Relaxed structures: Fm-3m Ar(100) on Pa-3 FeS2(100)

2 cells of Ar(100) on 1 of FeS2(100), with [010] along [010]; the film is strained by +4.1% and +4.1% in the plane and −5.5% along its normal. The learned potential PET-MAD placed the film on the substrate, for up to three pairs of terminations. DFT then relaxed up to 6 Å on each side of the interface, with the rest of the substrate held and the rest of the film rigid, and the same atoms of each slab alone.

The interface (Ar14Fe18S36), relaxed in r2SCAN+rVV10:
68
Lattice="5.3892 0 0 0 5.3892 0 0 0 53.76" pbc="T T F"
S 4.743 2.061 6.735
S 3.337 4.755 6.739
Fe 5.34 0.066 7.455
Fe 2.745 2.758 7.456
S 2.064 0.661 7.875
S 0.63 3.357 7.872
S 4.77 0.629 9.407
S 3.316 3.322 9.407
Fe 5.384 2.689 10.018
Fe 2.704 5.382 10.019
S 2.068 2.064 10.634
S 0.629 4.759 10.635
S 4.77 2.075 12.079
S 3.314 4.77 12.079
Fe 0 0 12.698
Fe 2.695 2.695 12.698
S 2.075 0.619 13.317
S 0.619 3.314 13.317
S 4.77 0.619 14.773
S 3.314 3.314 14.773
Fe 2.695 0 15.392
Fe 0 2.695 15.392
S 2.075 2.075 16.011
S 0.619 4.77 16.011
S 4.77 2.075 17.468
S 3.314 4.77 17.468
Fe 0 0 18.087
Fe 2.695 2.695 18.087
S 2.075 0.619 18.706
S 0.619 3.314 18.706
S 4.77 0.619 20.162
S 3.314 3.314 20.162
Fe 2.695 0 20.782
Fe 0 2.695 20.782
S 2.075 2.075 21.401
S 0.619 4.77 21.401
S 4.77 2.075 22.857
S 3.314 4.77 22.857
Fe 0 0 23.476
Fe 2.695 2.695 23.476
S 2.075 0.619 24.095
S 0.619 3.314 24.095
S 4.765 0.621 25.544
S 3.318 3.316 25.544
Fe 0 2.692 26.17
Fe 2.694 5.387 26.17
S 2.071 2.065 26.785
S 0.623 4.76 26.785
S 4.763 2.042 28.298
S 3.32 4.736 28.298
Fe 2.651 2.631 28.765
Fe 0.042 5.326 28.765
S 2.062 0.649 29.46
S 0.631 3.343 29.46
Ar 5.104 0.579 31.916
Ar 2.972 3.273 31.918
Ar 2.605 0.569 34.394
Ar 0.074 3.264 34.39
Ar 5.382 0.569 36.88
Ar 2.688 3.264 36.88
Ar 2.688 0.569 39.326
Ar 5.382 3.264 39.326
Ar 5.382 0.569 41.771
Ar 2.688 3.264 41.771
Ar 2.682 0.555 44.362
Ar 5.376 3.25 44.362
Ar 5.372 0.554 46.989
Ar 2.677 3.248 46.989

The strained slab of Fm-3m Ar(100) alone (Ar14), relaxed in r2SCAN+rVV10:
14
Lattice="5.3892 0 0 0 5.3892 0 0 0 28.8" pbc="T T F"
Ar 5.372 0.552 6.749
Ar 2.679 3.245 6.747
Ar 2.681 0.558 9.373
Ar 5.378 3.253 9.37
Ar 5.386 0.578 11.945
Ar 2.691 3.272 11.945
Ar 2.691 0.578 14.391
Ar 5.386 3.272 14.391
Ar 5.386 0.578 16.836
Ar 2.691 3.272 16.836
Ar 2.686 0.564 19.427
Ar 5.38 3.259 19.427
Ar 5.375 0.562 22.053
Ar 2.681 3.257 22.053
